Relaxed structures from a DFT study of N on O's site in amorphous In-Ga oxide (In:Ga = 1:2)

They can include metastable forms and reference structures, such as a clean host or a free molecule. Learned potentials proposed many of the starting structures, and made any amorphous part.

A periodic cell (Ga48In24NO107, charge -1), relaxed in HSE06:
180
Lattice="13.1128 0 0 0 13.1128 0 0 0 13.1128" pbc="T T T"
O 5.254 4.069 0.029
Ga 6.161 8.593 0.115
O 7.699 11.668 0.06
O 12.362 12.558 0.07
Ga 1.985 6.989 0.254
In 11.647 10.633 0.397
O 1.941 11.025 0.368
In 6.965 5.117 0.492
O 11.338 7.237 0.522
O 8.046 3.279 0.586
In 12.827 3.937 0.607
O 10.735 4.181 0.579
Ga 1.042 12.665 0.636
O 3.339 5.871 0.654
O 2.771 2.784 1.019
In 9.343 7.627 1.017
O 5.95 0.667 1.086
In 11.183 0.961 1.122
O 7.713 8.894 1.052
Ga 4.229 1.507 1.165
O 4.693 8.829 1.175
In 3.953 10.99 1.302
O 1.033 7.871 1.513
O 10.151 9.773 1.527
O 12.854 2.081 1.63
Ga 9.339 3.803 1.817
In 8.378 10.888 1.843
Ga 12.523 7.06 1.9
O 3.428 13.039 1.858
In 3.879 4.319 2
O 8.293 5.346 2.176
O 12.926 5.299 2.168
O 5.539 5.898 2.334
O 12.621 10.317 2.421
O 10.014 2.249 2.461
O 5.78 11.274 2.533
O 10.818 12.546 2.475
O 0.668 12.854 2.509
Ga 4.725 7.628 2.623
O 8.226 12.851 2.61
Ga 6.433 13.058 2.712
O 4.776 2.59 2.764
O 10.052 7.616 2.982
O 2.825 10.521 3.018
In 1.361 9.13 3.105
Ga 11.053 9.272 3.159
Ga 0.174 1.545 3.372
O 3.113 7.489 3.454
O 12.514 8.041 3.536
Ga 12.281 11.864 3.478
O 2.418 4.212 3.586
Ga 0.674 4.712 3.623
Ga 6.83 5.405 3.626
In 2.463 12.531 3.649
O 5.873 8.453 3.841
O 8.068 10.163 3.828
In 9.725 0.726 3.87
Ga 6.219 10.242 4.003
O 12.782 3.235 4.103
O 7.079 3.631 4.067
O 1.826 1.387 4.298
O 12.046 0.539 4.443
O 6.008 0.608 4.386
Ga 5.684 2.435 4.437
Ga 9.588 6.615 4.437
O 10.785 10.562 4.467
O 9.98 4.817 4.62
O 7.78 6.612 4.643
Ga 2.614 2.904 4.905
O 0.477 5.873 4.956
O 0.285 11.462 5.038
Ga 11.3 3.586 5.138
O 5.414 5.859 5.084
Ga 9.085 11.024 5.062
Ga 3.059 7.472 5.291
O 1.542 8.632 5.301
O 8.648 12.773 5.314
O 10.028 2.268 5.403
O 4.327 3.214 5.509
Ga 6.238 7.502 5.471
O 2.905 11.872 5.519
In 12.672 7.576 5.629
O 6.023 11.09 5.606
In 8.402 3.477 5.685
O 10.51 7.555 5.741
O 4.539 8.296 6.07
Ga 6.968 0.163 6.21
O 6.84 2.088 6.328
Ga 4.36 4.969 6.291
O 2.777 5.932 6.285
In 12.699 12.913 6.319
In 1.552 10.382 6.407
Ga 4.459 11.588 6.391
O 1.74 3.454 6.469
O 12.177 4.2 6.61
Ga 0.947 5.14 6.61
O 9.129 10.266 6.784
O 7.239 7.921 6.988
Ga 10.505 8.97 6.959
O 12.325 9.044 7.099
O 7.72 4.657 7.19
O 5.055 13.106 7.195
O 0.017 6.488 7.487
O 3.509 10.399 7.538
O 10.97 12.806 7.529
O 13.064 1.31 7.658
Ga 4.619 8.852 7.834
O 7.801 12.588 7.788
Ga 7.697 9.481 7.941
Ga 1.303 2.497 8.018
O 4.984 4.733 7.976
In 8.458 6.362 7.986
O 0.989 11.614 7.989
In 6.359 3.218 8.191
O 9.499 8.138 8.324
Ga 11.785 4.311 8.364
Ga 9.501 11.819 8.355
O 5.99 9.907 8.472
Ga 4.111 0.638 8.65
O 1.608 8.941 8.595
Ga 11.544 0.987 8.748
O 2.739 1.759 8.723
O 10.072 5.05 8.687
O 4.371 7.284 8.678
Ga 0.123 7.857 8.716
O 8.121 2.386 8.875
O 0.471 3.979 8.889
O 10.919 10.549 8.95
O 11.049 2.69 9.05
Ga 2.44 10.699 9.189
O 5.548 1.558 9.395
Ga 9.415 3.462 9.414
O 8.522 10.357 9.389
Ga 5.362 5.817 9.531
In 12.707 11.283 9.504
In 7.454 0.517 9.564
O 7.192 6.535 9.7
Ga 10.182 9.052 9.823
O 11.851 8.221 9.938
O 3.662 12.332 9.856
O 9.487 13.075 9.851
O 0.979 6.75 10.136
In 2.879 7.682 10.129
O 3.65 9.635 10.137
O 12.107 0.036 10.245
O 5.94 4.063 10.315
In 5.336 10.657 10.413
O 1.239 10.899 10.643
In 0.833 4.722 10.839
O 6.716 12.115 10.813
O 4.262 6.3 10.954
O 11.699 5.372 11.105
Ga 5.462 2.508 11.166
O 9.26 3.603 11.226
O 2.778 3.988 11.338
Ga 7.788 7.222 11.301
O 9.16 8.522 11.302
Ga 10.613 12.877 11.326
In 8.274 10.564 11.514
O 6.504 9.324 11.571
Ga 3.465 12.995 11.649
O 7.082 1.429 11.667
In 12.411 7.3 11.735
O 10.307 11.152 11.884
N 4.181 1.562 12.139
O 0.496 3.032 12.085
Ga 10.241 4.938 12.078
O 2.343 8.303 12.136
Ga 4.017 5.032 12.194
Ga 1.392 9.872 12.178
Ga 8.589 2.252 12.32
O 1.851 0.485 12.386
Ga 2.316 2.42 12.35
O 12.771 9.322 12.394
O 10.015 1.075 12.518
O 8.88 6.131 12.519
O 4.665 11.755 12.495
O 6.472 6.88 12.601
Ga 6.371 12.848 12.622
O 0.641 5.883 12.725
